Relaxed crystal structures

Ti2VCo (Fm-3m), relaxed in r2SCAN:
{"group": "Fm-3m", "cell": {"a": 6.123}, "sites": [["Co", "4a", 0, 0, 0], ["V", "4b", 0.5, 0.5, 0.5], ["Ti", "8c", 0.25, 0.25, 0.25]]}

Ti2VCo (F-43m), relaxed in r2SCAN:
{"group": "F-43m", "cell": {"a": 6.109}, "sites": [["Co", "4a", 0, 0, 0], ["Ti", "4b", 0.5, 0.5, 0.5], ["Ti", "4c", 0.25, 0.25, 0.25], ["V", "4d", 0.75, 0.75, 0.75]]}

Ta2VCo (Fm-3m), relaxed in r2SCAN:
{"group": "Fm-3m", "cell": {"a": 6.208}, "sites": [["Co", "4a", 0, 0, 0], ["V", "4b", 0.5, 0.5, 0.5], ["Ta", "8c", 0.25, 0.25, 0.25]]}

Ti5VCo2 (P4/mmm), relaxed in r2SCAN:
{"group": "P4/mmm", "cell": {"a": 4.363, "c": 6.162}, "sites": [["Co", "1a", 0, 0, 0], ["Co", "1d", 0.5, 0.5, 0.5], ["V", "1c", 0.5, 0.5, 0], ["Ti", "1b", 0, 0, 0.5], ["Ti", "4i", 0, 0.5, 0.2467]]}

V2CoBe3 (R-3m), relaxed in r2SCAN:
{"group": "R-3m", "cell": {"a": 4.394, "c": 10.856}, "sites": [["Co", "3a", 0, 0, 0], ["V", "6c", 0, 0, 0.3759], ["Be", "9d", 0.5, 0, 0.5]]}

Hf2VCo (Fm-3m), relaxed in r2SCAN:
{"group": "Fm-3m", "cell": {"a": 6.511}, "sites": [["Co", "4a", 0, 0, 0], ["V", "4b", 0.5, 0.5, 0.5], ["Hf", "8c", 0.25, 0.25, 0.25]]}
